Relaxed surfaces of MnSnNi (Cmcm)

Miller indices refer to the conventional cell with roughly a = 4.2 Å, b = 8.2 Å, c = 5.4 Å. A slab's termination, or an adsorbate's site, needn't be the most stable one. Unless it was free, the lattice is the bulk crystal's, which may come from another functional.

A (130) slab (20 Mn, 20 Ni and 20 Sn atoms), relaxed in r2SCAN:
60
Lattice="5.5669 0 0 0 14.9618 0 0 0 23.3398" pbc="T T F"
Sn 4.175 1.441 6.937
Sn 4.175 8.922 6.937
Sn 1.392 6.364 7.074
Sn 1.392 13.845 7.074
Mn 0.006 3.886 7.316
Mn 2.778 3.886 7.316
Mn 0.006 11.367 7.316
Mn 2.778 11.367 7.316
Ni 1.392 1.474 7.392
Ni 4.175 6.385 7.355
Ni 1.392 8.955 7.392
Ni 4.175 13.866 7.355
Mn 2.791 0.212 9.331
Mn 5.56 0.212 9.331
Ni 4.175 2.56 9.337
Mn 2.791 7.693 9.331
Mn 5.56 7.693 9.331
Ni 4.175 10.041 9.337
Sn 1.392 2.751 9.518
Sn 4.175 5.128 9.473
Ni 1.392 5.307 9.523
Sn 1.392 10.232 9.518
Sn 4.175 12.609 9.473
Ni 1.392 12.788 9.523
Sn 4.175 1.486 11.635
Ni 4.175 6.463 11.6
Sn 4.175 8.966 11.635
Ni 4.175 13.944 11.6
Ni 1.392 1.582 11.74
Mn 0 4.023 11.67
Mn 2.783 4.023 11.67
Sn 1.392 6.56 11.705
Ni 1.392 9.063 11.74
Mn 0 11.503 11.67
Mn 2.783 11.503 11.67
Sn 1.392 14.041 11.705
Ni 4.175 2.738 13.817
Sn 4.175 5.294 13.822
Ni 4.175 10.219 13.817
Sn 4.175 12.775 13.822
Sn 1.392 2.917 13.867
Sn 1.392 10.398 13.867
Mn 0.007 0.352 14.009
Mn 2.776 0.352 14.009
Ni 1.392 5.485 14.003
Mn 0.007 7.833 14.009
Mn 2.776 7.833 14.009
Ni 1.392 12.966 14.003
Ni 4.175 6.572 15.948
Ni 4.175 14.052 15.948
Ni 1.392 1.66 15.985
Mn 2.789 4.159 16.024
Mn 5.561 4.159 16.024
Ni 1.392 9.141 15.985
Mn 2.789 11.64 16.024
Mn 5.561 11.64 16.024
Sn 4.175 1.681 16.266
Sn 4.175 9.162 16.266
Sn 1.392 6.604 16.403
Sn 1.392 14.085 16.403
